Relaxed surfaces of HfTaB3Ga (Cmcm)

Miller indices refer to the conventional cell with roughly a = 3.4 Å, b = 26.2 Å, c = 3.1 Å. A slab's termination, or an adsorbate's site, needn't be the most stable one. Unless it was free, the lattice is the bulk crystal's, which may come from another functional.

A (010) slab (6 B, 2 Ga, 2 Hf and 2 Ta atoms), relaxed in r2SCAN:
12
Lattice="3.1073 0 0 0 3.4148 0 0 0 26.2928" pbc="T T F"
Ga 0.777 0 7.57
Ta 2.331 1.707 9.142
B 0.777 0 9.936
B 2.331 0 10.842
Hf 0.777 1.707 11.779
B 2.331 0 12.698
B 0.777 0 13.595
Hf 2.331 1.707 14.514
B 0.777 0 15.451
B 2.331 0 16.357
Ta 0.777 1.707 17.151
Ga 2.331 0 18.723
